Relaxed structures: Ia-3 Mg3P2(100) on I-42m Cu2CdGeSe4(001)

1 cell of Mg3P2(100) on 4 of Cu2CdGeSe4(001), with [010] along [100]; the film is strained by −3.9% and −3.9% in the plane and +3.3% along its normal. The learned potential PET-MAD placed the film on the substrate, for up to three pairs of terminations. DFT then relaxed up to 6 Å on each side of the interface, with the rest of the substrate held and the rest of the film rigid, and the same atoms of each slab alone.

The interface (16 Cd, 32 Cu, 16 Ge, 96 Mg, 64 P and 64 Se atoms), relaxed in r2SCAN+rVV10:
288
Lattice="11.5081 0 0 0 11.5081 0 0 0 61.44" pbc="T T F"
Cu 2.879 0.012 6.818
Cu 8.633 0.012 6.818
Cu 2.879 5.766 6.818
Cu 8.633 5.766 6.818
Se 4.601 1.435 6.873
Se 10.355 1.435 6.873
Se 1.166 4.33 6.871
Se 6.92 4.33 6.871
Se 4.601 7.189 6.873
Se 10.355 7.189 6.873
Se 1.166 10.084 6.871
Se 6.92 10.084 6.871
Cd 2.874 2.876 8.326
Cd 8.628 2.876 8.326
Cd 2.874 8.63 8.326
Cd 8.628 8.63 8.326
Ge 5.753 5.752 8.399
Ge 11.507 5.752 8.399
Ge 5.753 11.506 8.399
Ge 11.507 11.506 8.399
Se 1.338 1.329 9.887
Se 7.092 1.329 9.887
Se 4.413 4.424 9.887
Se 10.167 4.424 9.887
Se 1.338 7.083 9.887
Se 7.092 7.083 9.887
Se 4.413 10.178 9.887
Se 10.167 10.178 9.887
Cu 2.877 0 11.136
Cu 8.631 0 11.136
Cu 0 2.877 11.136
Cu 5.754 2.877 11.136
Cu 2.877 5.754 11.136
Cu 8.631 5.754 11.136
Cu 0 8.631 11.136
Cu 5.754 8.631 11.136
Se 4.204 1.55 12.4
Se 9.958 1.55 12.4
Se 1.55 4.204 12.4
Se 7.304 4.204 12.4
Se 4.204 7.304 12.4
Se 9.958 7.304 12.4
Se 1.55 9.958 12.4
Se 7.304 9.958 12.4
Cd 0 0 13.896
Cd 5.754 0 13.896
Ge 2.877 2.877 13.896
Ge 8.631 2.877 13.896
Cd 0 5.754 13.896
Cd 5.754 5.754 13.896
Ge 2.877 8.631 13.896
Ge 8.631 8.631 13.896
Se 1.55 1.55 15.392
Se 7.304 1.55 15.392
Se 4.204 4.204 15.392
Se 9.958 4.204 15.392
Se 1.55 7.304 15.392
Se 7.304 7.304 15.392
Se 4.204 9.958 15.392
Se 9.958 9.958 15.392
Cu 2.877 0 16.655
Cu 8.631 0 16.655
Cu 0 2.877 16.655
Cu 5.754 2.877 16.655
Cu 2.877 5.754 16.655
Cu 8.631 5.754 16.655
Cu 0 8.631 16.655
Cu 5.754 8.631 16.655
Se 4.427 1.327 17.919
Se 10.181 1.327 17.919
Se 1.327 4.427 17.919
Se 7.081 4.427 17.919
Se 4.427 7.081 17.919
Se 10.181 7.081 17.919
Se 1.327 10.181 17.919
Se 7.081 10.181 17.919
Ge 0 0 19.415
Ge 5.754 0 19.415
Cd 2.877 2.877 19.415
Cd 8.631 2.877 19.415
Ge 0 5.754 19.415
Ge 5.754 5.754 19.415
Cd 2.877 8.631 19.415
Cd 8.631 8.631 19.415
Se 1.327 1.327 20.91
Se 7.081 1.327 20.91
Se 4.427 4.427 20.91
Se 10.181 4.427 20.91
Se 1.327 7.081 20.91
Se 7.081 7.081 20.91
Se 4.427 10.181 20.91
Se 10.181 10.181 20.91
Cu 2.85 11.477 22.149
Cu 0.026 2.909 22.154
Cu 5.738 2.855 22.151
Cu 2.928 5.814 22.159
Cu 8.642 5.763 22.177
Cu 11.46 8.585 22.19
Cu 5.791 8.668 22.199
Cu 8.615 11.492 22.2
Se 4.28 1.421 23.375
Se 9.914 1.639 23.38
Se 7.277 4.205 23.387
Se 1.528 4.305 23.368
Se 1.589 9.871 23.399
Se 9.958 7.261 23.5
Se 4.193 7.375 23.462
Se 7.305 9.979 23.524
Ge 2.885 2.845 24.638
Cd 11.257 11.267 24.613
Cd 5.91 5.941 24.806
Ge 8.585 2.921 24.945
Ge 8.643 8.613 25.013
Cd 0.005 5.755 25.119
Ge 2.859 8.631 25.055
Cd 5.777 11.476 25.169
Se 1.399 1.502 26
Se 4.338 4.08 26.125
Se 10.005 9.928 26.439
Se 7.563 1.449 26.531
Se 9.732 4.326 26.493
Se 7.303 7.327 26.515
Se 1.738 7.159 26.577
Se 4.026 10.047 26.603
Cu 0.157 3.234 27.168
Cu 5.534 2.291 27.287
Cu 11.243 8.094 27.335
Cu 6.137 9.251 27.287
Mg 2.85 2.701 27.647
P 7.209 10.603 28.699
P 1.345 4.121 28.858
P 4.401 1.536 29.127
P 10.12 7.267 29.098
Mg 8.225 8.721 29.779
Mg 0.322 5.835 30.142
Mg 2.773 0.091 30.273
Mg 8.645 0.152 30.275
Mg 5.994 2.995 30.286
Mg 11.472 2.823 30.375
Mg 5.731 11.325 30.475
Mg 2.97 3.232 30.57
Mg 8.83 6.002 30.767
Mg 11.37 8.627 30.754
Mg 4.362 7.33 31.182
P 4.728 4.632 31.737
P 1.693 7.193 31.798
P 7.04 7.456 31.758
P 3.992 9.997 31.762
P 1.522 1.517 31.905
P 7.223 1.565 31.888
P 10.331 4.441 31.941
P 9.903 10.206 31.898
Mg 8.709 3.134 33.236
Mg 0.015 11.463 33.239
Mg 3.03 5.584 33.284
Mg 5.725 9.057 33.274
Mg 8.78 8.478 33.414
Mg 8.443 0.066 33.532
Mg 3.151 0.283 33.482
Mg 5.6 2.822 33.464
Mg 6.175 5.885 33.509
Mg 11.483 6.164 33.463
Mg 2.57 8.745 33.538
Mg 0.307 3.042 33.56
P 10.123 1.56 34.698
P 4.375 7.317 34.695
P 7.248 4.176 34.99
P 1.499 4.702 34.985
P 7.246 9.927 34.986
P 1.498 10.456 34.99
P 4.374 1.562 35.282
P 10.124 7.316 35.276
Mg 6.08 0.069 36.423
Mg 2.665 3.055 36.425
Mg 8.415 5.83 36.421
Mg 0.329 8.803 36.422
Mg 11.414 0.388 36.473
Mg 8.838 2.738 36.474
Mg 3.09 6.144 36.472
Mg 5.654 8.489 36.476
Mg 5.76 3.159 36.766
Mg 0.004 5.718 36.757
Mg 8.737 8.915 36.761
Mg 2.991 11.472 36.763
P 1.499 1.56 38.08
P 7.252 1.562 38.08
P 4.098 4.444 38.078
P 9.852 4.441 38.076
P 1.492 7.315 38.079
P 7.247 7.315 38.077
P 4.646 10.191 38.08
P 10.401 10.192 38.076
Mg 0.005 3.159 39.39
Mg 5.76 5.717 39.399
Mg 2.983 8.912 39.396
Mg 8.743 11.472 39.393
Mg 0.329 0.069 39.734
Mg 5.661 0.386 39.682
Mg 3.089 2.743 39.682
Mg 8.421 3.056 39.732
Mg 2.657 5.829 39.737
Mg 8.845 6.144 39.682
Mg 11.404 8.491 39.683
Mg 6.08 8.803 39.735
P 10.129 1.563 40.876
P 4.369 7.315 40.88
P 1.492 4.173 41.167
P 7.252 4.702 41.171
P 1.494 9.93 41.171
P 7.253 10.456 41.166
P 4.37 1.562 41.457
P 10.128 7.316 41.463
Mg 2.661 0.076 42.603
Mg 6.083 3.049 42.603
Mg 0.326 5.823 42.604
Mg 8.419 8.81 42.606
Mg 8.844 0.39 42.654
Mg 11.408 2.735 42.657
Mg 5.66 6.143 42.655
Mg 3.083 8.492 42.656
Mg 2.983 3.161 42.942
Mg 8.745 5.718 42.944
Mg 0.006 8.913 42.947
Mg 5.758 11.472 42.938
P 1.493 1.561 44.259
P 7.246 1.561 44.261
P 4.647 4.438 44.258
P 10.4 4.437 44.262
P 1.498 7.316 44.261
P 7.253 7.314 44.261
P 4.098 10.195 44.257
P 9.852 10.198 44.26
Mg 8.737 3.158 45.577
Mg 2.989 5.718 45.574
Mg 5.759 8.913 45.571
Mg 0.006 11.471 45.58
Mg 8.411 0.075 45.918
Mg 3.091 0.39 45.863
Mg 5.65 2.737 45.864
Mg 0.326 3.049 45.916
Mg 6.083 5.823 45.915
Mg 11.415 6.14 45.863
Mg 8.843 8.497 45.863
Mg 2.667 8.81 45.914
P 10.123 1.56 47.061
P 4.375 7.317 47.057
P 1.499 4.702 47.347
P 7.246 9.927 47.348
P 7.248 4.176 47.352
P 1.498 10.456 47.352
P 4.374 1.562 47.644
P 10.124 7.316 47.638
Mg 8.482 5.798 48.715
Mg 6.22 0.169 48.843
Mg 2.534 2.962 48.835
Mg 3.175 6.024 48.827
Mg 5.541 8.643 48.802
Mg 0.275 8.832 48.764
Mg 11.47 0.366 48.904
Mg 8.767 2.741 48.886
Mg 5.705 3.349 49.035
Mg 3.031 11.277 49.036
Mg 0.08 5.785 49.135
Mg 8.688 8.877 49.097
P 7.113 7.237 50.27
P 1.656 7.423 50.331
P 9.934 4.47 50.424
P 10.301 10.152 50.409
P 1.718 1.33 50.57
P 7.044 1.803 50.588
P 4.009 4.246 50.629
P 4.734 10.4 50.615
Mg 4.36 1.556 51.029
Mg 8.896 0.321 51.529
Mg 11.403 2.775 51.512
Mg 5.841 5.544 51.843
Mg 8.777 6.198 51.829
Mg 2.826 6.02 51.942
Mg 5.921 8.645 51.881
Mg 0.072 8.599 51.968
Mg 2.93 9.259 52.126
Mg 8.457 3.125 52.386
Mg 0.411 11.505 52.54
P 10.138 1.577 53.236
P 4.356 7.387 53.316
P 7.64 5.064 53.656
P 1.218 9.592 53.804
Mg 5.995 6.376 54.663

The strained slab of Ia-3 Mg3P2(100) alone (96 Mg and 64 P atoms), relaxed in r2SCAN+rVV10:
160
Lattice="11.5081 0 0 0 11.5081 0 0 0 40.32" pbc="T T F"
Mg 2.724 2.523 6.599
P 7.545 10.777 7.491
P 1.115 3.857 7.641
P 4.331 1.514 7.999
P 10.135 7.279 8.056
Mg 8.373 8.875 8.722
Mg 0.296 5.744 8.957
Mg 5.791 11.168 9.114
Mg 2.807 0.226 9.441
Mg 8.653 0.236 9.366
Mg 11.472 2.705 9.45
Mg 5.908 2.844 9.362
Mg 2.904 3.317 9.453
Mg 8.865 6.103 9.789
Mg 11.344 8.537 9.781
Mg 4.386 7.314 10.258
P 4.732 4.625 10.69
P 1.706 7.086 10.732
P 7.038 7.537 10.733
P 4.024 9.997 10.698
P 10.312 4.405 10.9
P 9.966 10.224 10.923
P 7.095 1.463 10.984
P 1.61 1.644 11.036
Mg 0.056 0.005 12.237
Mg 8.661 3.092 12.189
Mg 3.043 5.541 12.281
Mg 5.727 9.099 12.266
Mg 11.479 6.14 12.431
Mg 8.789 8.502 12.411
Mg 3.205 0.248 12.507
Mg 5.571 2.846 12.487
Mg 6.211 5.913 12.48
Mg 2.542 8.718 12.473
Mg 8.464 0.045 12.555
Mg 0.257 3.081 12.601
P 10.125 1.561 13.691
P 4.376 7.317 13.687
P 7.25 4.176 13.982
P 1.5 4.702 13.977
P 7.248 9.927 13.978
P 1.5 10.456 13.983
P 4.375 1.562 14.274
P 10.126 7.316 14.268
Mg 6.082 0.069 15.416
Mg 2.666 3.056 15.418
Mg 8.416 5.83 15.414
Mg 0.33 8.803 15.414
Mg 11.415 0.389 15.466
Mg 8.839 2.738 15.467
Mg 3.092 6.144 15.465
Mg 5.655 8.489 15.469
Mg 0.005 5.718 15.749
Mg 5.761 3.159 15.758
Mg 8.738 8.915 15.754
Mg 2.992 11.472 15.755
P 1.501 1.56 17.072
P 7.253 1.562 17.072
P 4.099 4.444 17.071
P 9.854 4.441 17.069
P 1.494 7.315 17.072
P 7.248 7.315 17.07
P 4.647 10.191 17.073
P 10.402 10.193 17.069
Mg 0.006 3.159 18.383
Mg 5.761 5.718 18.391
Mg 2.984 8.912 18.388
Mg 8.745 11.472 18.386
Mg 0.33 0.069 18.727
Mg 5.662 0.386 18.675
Mg 3.09 2.743 18.674
Mg 8.422 3.056 18.725
Mg 2.659 5.829 18.729
Mg 8.846 6.144 18.675
Mg 11.406 8.491 18.676
Mg 6.081 8.803 18.728
P 10.13 1.563 19.869
P 4.371 7.315 19.872
P 1.494 4.173 20.16
P 7.253 4.702 20.164
P 1.496 9.93 20.164
P 7.254 10.456 20.159
P 4.372 1.562 20.45
P 10.13 7.316 20.455
Mg 2.662 0.076 21.595
Mg 8.846 0.39 21.646
Mg 11.409 2.735 21.65
Mg 6.084 3.049 21.596
Mg 0.328 5.823 21.597
Mg 5.661 6.143 21.647
Mg 3.085 8.492 21.648
Mg 8.42 8.81 21.599
Mg 2.984 3.161 21.935
Mg 8.746 5.718 21.936
Mg 0.007 8.914 21.939
Mg 5.759 11.472 21.93
P 4.099 10.195 23.25
P 1.494 1.561 23.251
P 7.248 1.561 23.253
P 4.648 4.439 23.25
P 10.401 4.437 23.254
P 1.499 7.316 23.253
P 7.255 7.314 23.254
P 9.853 10.198 23.252
Mg 8.738 3.158 24.57
Mg 2.99 5.718 24.567
Mg 5.76 8.913 24.564
Mg 0.007 11.472 24.573
Mg 8.413 0.075 24.911
Mg 3.092 0.39 24.856
Mg 5.652 2.737 24.857
Mg 0.327 3.049 24.909
Mg 6.084 5.823 24.908
Mg 11.416 6.14 24.856
Mg 8.844 8.497 24.856
Mg 2.668 8.81 24.906
P 4.376 7.317 26.05
P 10.125 1.561 26.053
P 7.25 4.176 26.345
P 1.5 4.702 26.34
P 7.248 9.927 26.341
P 1.5 10.456 26.345
P 4.375 1.562 26.637
P 10.126 7.316 26.631
Mg 8.483 5.798 27.708
Mg 6.221 0.169 27.835
Mg 2.535 2.962 27.827
Mg 3.176 6.024 27.819
Mg 5.543 8.643 27.794
Mg 0.276 8.832 27.757
Mg 11.471 0.366 27.896
Mg 8.769 2.741 27.879
Mg 5.706 3.349 28.028
Mg 3.033 11.277 28.029
Mg 0.082 5.785 28.128
Mg 8.689 8.877 28.089
P 7.114 7.237 29.262
P 1.657 7.424 29.323
P 9.935 4.471 29.416
P 10.302 10.152 29.402
P 1.72 1.33 29.562
P 7.046 1.804 29.581
P 4.011 4.247 29.621
P 4.735 10.4 29.608
Mg 4.362 1.556 30.021
Mg 8.897 0.321 30.522
Mg 11.405 2.775 30.505
Mg 5.842 5.544 30.836
Mg 8.778 6.198 30.822
Mg 2.828 6.02 30.934
Mg 5.923 8.645 30.873
Mg 0.074 8.599 30.96
Mg 2.931 9.259 31.119
Mg 8.458 3.125 31.379
Mg 0.413 11.505 31.532
P 10.139 1.577 32.229
P 4.357 7.387 32.309
P 7.641 5.064 32.649
P 1.219 9.592 32.797
Mg 5.997 6.376 33.656

The interface (16 Cd, 32 Cu, 16 Ge, 96 Mg, 64 P and 64 Se atoms), relaxed in r2SCAN+rVV10:
288
Lattice="11.5081 0 0 0 11.5081 0 0 0 61.44" pbc="T T F"
Cu 2.879 0.012 6.645
Cu 8.633 0.012 6.645
Cu 2.879 5.766 6.645
Cu 8.633 5.766 6.645
Se 4.601 1.435 6.701
Se 10.355 1.435 6.701
Se 1.166 4.33 6.698
Se 6.92 4.33 6.698
Se 4.601 7.189 6.701
Se 10.355 7.189 6.701
Se 1.166 10.084 6.698
Se 6.92 10.084 6.698
Cd 2.874 2.876 8.153
Cd 8.628 2.876 8.153
Ge 5.753 5.752 8.227
Ge 11.507 5.752 8.227
Cd 2.874 8.63 8.153
Cd 8.628 8.63 8.153
Ge 5.753 11.506 8.227
Ge 11.507 11.506 8.227
Se 1.338 1.329 9.714
Se 7.092 1.329 9.714
Se 4.413 4.424 9.714
Se 10.167 4.424 9.714
Se 1.338 7.083 9.714
Se 7.092 7.083 9.714
Se 4.413 10.178 9.714
Se 10.167 10.178 9.714
Cu 2.877 0 10.964
Cu 8.631 0 10.964
Cu 0 2.877 10.964
Cu 5.754 2.877 10.964
Cu 2.877 5.754 10.964
Cu 8.631 5.754 10.964
Cu 0 8.631 10.964
Cu 5.754 8.631 10.964
Se 4.204 1.55 12.227
Se 9.958 1.55 12.227
Se 1.55 4.204 12.227
Se 7.304 4.204 12.227
Se 4.204 7.304 12.227
Se 9.958 7.304 12.227
Se 1.55 9.958 12.227
Se 7.304 9.958 12.227
Cd 0 0 13.723
Cd 5.754 0 13.723
Ge 2.877 2.877 13.723
Ge 8.631 2.877 13.723
Cd 0 5.754 13.723
Cd 5.754 5.754 13.723
Ge 2.877 8.631 13.723
Ge 8.631 8.631 13.723
Se 1.55 1.55 15.219
Se 7.304 1.55 15.219
Se 4.204 4.204 15.219
Se 9.958 4.204 15.219
Se 1.55 7.304 15.219
Se 7.304 7.304 15.219
Se 4.204 9.958 15.219
Se 9.958 9.958 15.219
Cu 2.877 0 16.483
Cu 8.631 0 16.483
Cu 0 2.877 16.483
Cu 5.754 2.877 16.483
Cu 2.877 5.754 16.483
Cu 8.631 5.754 16.483
Cu 0 8.631 16.483
Cu 5.754 8.631 16.483
Se 4.427 1.327 17.746
Se 10.181 1.327 17.746
Se 1.327 4.427 17.746
Se 7.081 4.427 17.746
Se 4.427 7.081 17.746
Se 10.181 7.081 17.746
Se 1.327 10.181 17.746
Se 7.081 10.181 17.746
Ge 0 0 19.242
Ge 5.754 0 19.242
Cd 2.877 2.877 19.242
Cd 8.631 2.877 19.242
Ge 0 5.754 19.242
Ge 5.754 5.754 19.242
Cd 2.877 8.631 19.242
Cd 8.631 8.631 19.242
Se 1.327 1.327 20.738
Se 7.081 1.327 20.738
Se 4.427 4.427 20.738
Se 10.181 4.427 20.738
Se 1.327 7.081 20.738
Se 7.081 7.081 20.738
Se 4.427 10.181 20.738
Se 10.181 10.181 20.738
Cu 2.913 0.038 22.017
Cu 5.719 2.846 22.021
Cu 11.473 2.847 22.02
Cu 8.595 5.71 21.977
Cu 2.888 5.766 22
Cu 0.027 8.651 21.972
Cu 5.782 8.657 21.975
Cu 8.627 11.505 21.994
Se 9.952 7.296 23.139
Se 1.642 4.105 23.201
Se 4.222 7.338 23.21
Se 1.542 9.984 23.231
Se 9.879 1.582 23.284
Se 7.299 4.175 23.258
Se 7.19 10.076 23.261
Se 4.27 1.488 23.356
Cd 11.502 5.624 24.546
Ge 8.55 8.632 24.53
Cd 0.189 0.289 24.643
Cd 5.582 5.589 24.662
Ge 2.926 8.684 24.713
Ge 2.944 2.851 24.835
Ge 8.527 2.856 24.874
Cd 5.725 0.024 25.107
Se 7.301 7.251 26.016
Se 9.89 10.055 25.982
Se 1.747 7.064 26.131
Cu 0.03 8.517 26.17
Se 1.714 1.495 26.344
Se 10.091 4.139 26.265
Se 4.179 4.197 26.326
Se 4.003 9.95 26.397
Se 7.378 1.538 26.521
Cu 5.955 8.935 27.157
Cu 0.678 3.399 27.301
Cu 5.318 2.328 27.389
Mg 11.21 6.045 27.724
Mg 8.656 8.647 27.777
P 1.372 4.753 28.924
P 6.92 9.848 28.943
P 4.231 1.562 29.181
P 9.921 7.288 29.343
Mg 5.998 0.135 30.301
Mg 2.372 2.947 30.258
Mg 2.844 5.969 30.457
Mg 5.492 8.569 30.486
Mg 8.375 5.744 30.591
Mg 11.474 8.786 30.608
Mg 11.394 5.599 30.825
Mg 8.423 8.915 30.831
Mg 2.995 0.18 30.886
Mg 5.416 2.878 30.973
P 1.301 1.508 32.009
P 3.868 4.411 32.048
P 6.911 7.157 31.969
P 1.429 7.357 31.956
P 7.084 1.507 32.065
P 9.682 4.441 32.119
P 4.458 10.141 32.054
P 10.148 10.088 32.112
Mg 11.318 3.064 33.35
Mg 5.519 5.61 33.442
Mg 2.819 8.916 33.432
Mg 8.546 11.458 33.382
Mg 0.132 0.011 33.621
Mg 2.855 2.633 33.645
Mg 5.497 0.383 33.657
Mg 8.231 3.01 33.653
Mg 2.443 5.792 33.731
Mg 8.642 6.101 33.691
Mg 11.201 8.431 33.689
Mg 5.892 8.738 33.729
P 9.93 1.509 34.867
P 4.171 7.261 34.87
P 1.294 4.119 35.158
P 7.054 4.649 35.162
P 1.296 9.877 35.162
P 7.054 10.402 35.157
P 4.172 1.509 35.448
P 9.93 7.263 35.453
Mg 2.462 0.022 36.593
Mg 8.646 0.336 36.645
Mg 11.209 2.681 36.648
Mg 5.885 2.995 36.594
Mg 0.128 5.769 36.595
Mg 5.461 6.089 36.645
Mg 2.885 8.439 36.646
Mg 8.22 8.756 36.597
Mg 2.784 3.107 36.933
Mg 8.546 5.665 36.935
Mg 11.316 8.86 36.938
Mg 5.559 11.419 36.929
P 1.294 1.508 38.249
P 4.449 4.385 38.248
P 3.9 10.142 38.248
P 7.048 1.508 38.251
P 10.201 4.383 38.252
P 1.3 7.262 38.252
P 7.055 7.261 38.252
P 9.653 10.145 38.25
Mg 8.538 3.104 39.568
Mg 2.791 5.664 39.565
Mg 5.56 8.86 39.562
Mg 11.315 11.418 39.571
Mg 8.213 0.021 39.909
Mg 2.892 0.336 39.854
Mg 5.452 2.684 39.855
Mg 0.127 2.996 39.907
Mg 5.885 5.769 39.906
Mg 11.216 6.087 39.854
Mg 8.644 8.444 39.854
Mg 2.468 8.757 39.904
P 4.176 7.264 41.048
P 9.925 1.507 41.052
P 7.05 4.123 41.343
P 1.3 4.648 41.338
P 7.048 9.873 41.339
P 1.3 10.403 41.343
P 4.176 1.509 41.635
P 9.926 7.263 41.629
Mg 5.882 0.015 42.776
Mg 11.215 0.335 42.827
Mg 8.639 2.685 42.828
Mg 2.466 3.002 42.778
Mg 8.216 5.777 42.775
Mg 2.892 6.09 42.826
Mg 5.455 8.435 42.829
Mg 0.131 8.749 42.775
Mg 5.562 3.106 43.119
Mg 11.313 5.665 43.11
Mg 8.539 8.861 43.114
Mg 2.792 11.418 43.116
P 1.301 1.507 44.433
P 7.054 1.508 44.433
P 3.899 4.391 44.432
P 9.654 4.388 44.429
P 1.294 7.262 44.433
P 7.048 7.262 44.431
P 4.447 10.137 44.434
P 10.203 10.139 44.43
Mg 11.314 3.106 45.743
Mg 2.784 8.858 45.749
Mg 8.545 11.418 45.746
Mg 5.561 5.664 45.752
Mg 5.462 0.333 46.035
Mg 2.89 2.69 46.035
Mg 8.646 6.09 46.035
Mg 11.206 8.438 46.036
Mg 0.131 0.015 46.087
Mg 8.222 3.002 46.086
Mg 2.459 5.776 46.09
Mg 5.881 8.75 46.088
P 9.93 1.509 47.229
P 4.171 7.261 47.233
P 1.294 4.119 47.52
P 7.054 4.649 47.525
P 1.296 9.877 47.525
P 7.054 10.402 47.52
P 4.172 1.509 47.81
P 9.93 7.263 47.816
Mg 5.826 3.036 48.903
Mg 2.516 11.491 48.902
Mg 8.745 0.247 48.967
Mg 11.111 2.768 48.972
Mg 5.46 6.067 49.036
Mg 2.886 8.459 49.037
Mg 0.215 5.847 49.116
Mg 8.132 8.677 49.118
Mg 8.621 5.641 49.248
Mg 11.235 8.885 49.245
Mg 2.7 3.034 49.281
Mg 5.642 11.489 49.273
P 1.148 1.377 50.526
P 7.194 1.635 50.525
P 4.319 4.288 50.629
P 4.028 10.239 50.629
P 10.267 4.414 50.697
P 7.086 7.021 50.664
P 1.26 7.506 50.664
P 9.59 10.115 50.694
Mg 8.141 3.774 51.746
Mg 2.878 5.988 51.749
Mg 5.466 8.537 51.751
Mg 0.205 10.74 51.752
Mg 2.868 0.429 52.032
Mg 5.475 2.586 52.028
Mg 8.593 0.327 52.076
Mg 11.253 2.683 52.08
Mg 5.775 5.781 52.443
Mg 2.572 8.741 52.443
P 4.171 7.261 53.458
P 6.518 3.897 53.794
P 1.826 10.622 53.797
P 9.915 1.509 53.89
Mg 0.033 0.094 54.825
Mg 8.348 2.988 54.825

The strained slab of Ia-3 Mg3P2(100) alone (96 Mg and 64 P atoms), relaxed in r2SCAN+rVV10:
160
Lattice="11.5081 0 0 0 11.5081 0 0 0 40.32" pbc="T T F"
Mg 8.263 8.613 6.6
Mg 11.485 5.839 6.654
P 9.903 7.28 7.639
P 1.77 4.854 7.686
P 6.544 9.667 7.686
P 4.177 1.503 8.011
Mg 2.596 3.01 9.039
Mg 5.753 0.001 9.066
Mg 2.853 6.149 9.444
Mg 8.58 6.077 9.427
Mg 11.28 8.435 9.42
Mg 5.479 8.377 9.457
Mg 0.185 4.964 9.748
Mg 8.193 9.49 9.693
Mg 2.877 0.264 9.752
Mg 5.464 2.756 9.752
P 7.096 1.254 10.825
P 1.24 1.777 10.814
P 9.562 4.351 10.81
P 10.288 10.165 10.798
P 4.046 4.485 10.858
P 4.289 10.044 10.87
P 1.158 7.114 10.964
P 7.18 7.4 10.963
Mg 5.644 5.738 12.235
Mg 2.695 8.779 12.237
Mg 11.217 3.138 12.269
Mg 8.627 11.377 12.253
Mg 0.221 0.102 12.393
Mg 8.121 2.912 12.404
Mg 5.456 0.315 12.466
Mg 2.886 2.7 12.46
Mg 8.739 6.007 12.535
Mg 11.109 8.515 12.532
Mg 2.519 5.726 12.6
Mg 5.82 8.791 12.601
P 9.927 1.507 13.697
P 4.167 7.258 13.7
P 1.29 4.117 13.988
P 7.05 4.646 13.992
P 1.292 9.874 13.992
P 7.051 10.399 13.987
P 4.168 1.506 14.278
P 9.926 7.26 14.283
Mg 2.459 0.02 15.423
Mg 5.881 2.992 15.424
Mg 0.124 5.767 15.425
Mg 8.217 8.754 15.427
Mg 8.643 0.334 15.475
Mg 11.206 2.679 15.478
Mg 5.458 6.086 15.475
Mg 2.882 8.436 15.476
Mg 2.781 3.105 15.763
Mg 8.543 5.662 15.765
Mg 11.312 8.857 15.768
Mg 5.556 11.416 15.759
P 1.291 1.505 17.079
P 7.044 1.505 17.081
P 4.445 4.382 17.078
P 10.198 4.38 17.082
P 1.296 7.26 17.082
P 7.051 7.258 17.082
P 3.896 10.139 17.078
P 9.65 10.142 17.08
Mg 8.535 3.102 18.398
Mg 2.787 5.661 18.395
Mg 5.557 8.857 18.392
Mg 11.312 11.415 18.401
Mg 8.209 0.019 18.739
Mg 2.889 0.333 18.684
Mg 5.448 2.681 18.685
Mg 0.124 2.993 18.737
Mg 5.881 5.767 18.736
Mg 11.213 6.084 18.684
Mg 8.641 8.441 18.684
Mg 2.465 8.754 18.735
P 9.921 1.504 19.882
P 4.173 7.261 19.878
P 7.047 4.12 20.173
P 1.297 4.645 20.168
P 7.044 9.871 20.169
P 1.296 10.4 20.173
P 4.172 1.506 20.465
P 9.922 7.26 20.459
Mg 5.878 0.013 21.606
Mg 2.463 2.999 21.608
Mg 8.213 5.774 21.605
Mg 0.127 8.746 21.605
Mg 11.212 0.332 21.657
Mg 8.636 2.682 21.658
Mg 2.889 6.088 21.656
Mg 5.452 8.433 21.659
Mg 5.558 3.103 21.949
Mg 11.31 5.662 21.94
Mg 8.535 8.859 21.945
Mg 2.789 11.416 21.946
P 1.297 1.504 23.263
P 7.05 1.506 23.263
P 3.896 4.388 23.261
P 9.65 4.385 23.259
P 1.29 7.259 23.263
P 7.045 7.259 23.261
P 4.444 10.134 23.264
P 10.199 10.136 23.259
Mg 11.311 3.103 24.573
Mg 5.558 5.661 24.582
Mg 2.781 8.855 24.579
Mg 8.541 11.415 24.576
Mg 0.127 0.013 24.917
Mg 5.459 0.33 24.865
Mg 2.887 2.687 24.865
Mg 8.219 3 24.916
Mg 2.455 5.773 24.92
Mg 8.643 6.087 24.865
Mg 11.202 8.435 24.866
Mg 5.878 8.747 24.918
P 9.927 1.507 26.059
P 4.167 7.258 26.063
P 7.051 10.399 26.349
P 1.29 4.117 26.35
P 7.05 4.646 26.355
P 1.292 9.874 26.355
P 4.168 1.506 26.64
P 9.926 7.26 26.646
Mg 5.823 3.033 27.733
Mg 2.512 11.488 27.732
Mg 8.742 0.244 27.797
Mg 11.107 2.765 27.802
Mg 0.211 5.845 27.946
Mg 5.457 6.064 27.866
Mg 2.883 8.456 27.867
Mg 8.129 8.674 27.948
Mg 2.697 3.032 28.111
Mg 8.618 5.639 28.078
Mg 11.232 8.882 28.075
Mg 5.638 11.486 28.103
P 1.145 1.374 29.356
P 7.191 1.633 29.355
P 4.316 4.286 29.459
P 10.264 4.411 29.527
P 7.083 7.018 29.494
P 1.256 7.503 29.493
P 9.586 10.113 29.524
P 4.024 10.237 29.459
Mg 8.137 3.771 30.576
Mg 2.875 5.985 30.578
Mg 5.462 8.534 30.581
Mg 0.202 10.737 30.582
Mg 8.589 0.324 30.905
Mg 2.865 0.426 30.861
Mg 5.471 2.583 30.858
Mg 11.249 2.68 30.909
Mg 5.771 5.779 31.273
Mg 2.569 8.738 31.273
P 4.167 7.258 32.288
P 6.514 3.894 32.624
P 1.823 10.619 32.627
P 9.912 1.506 32.72
Mg 0.03 0.091 33.655
Mg 8.345 2.986 33.655
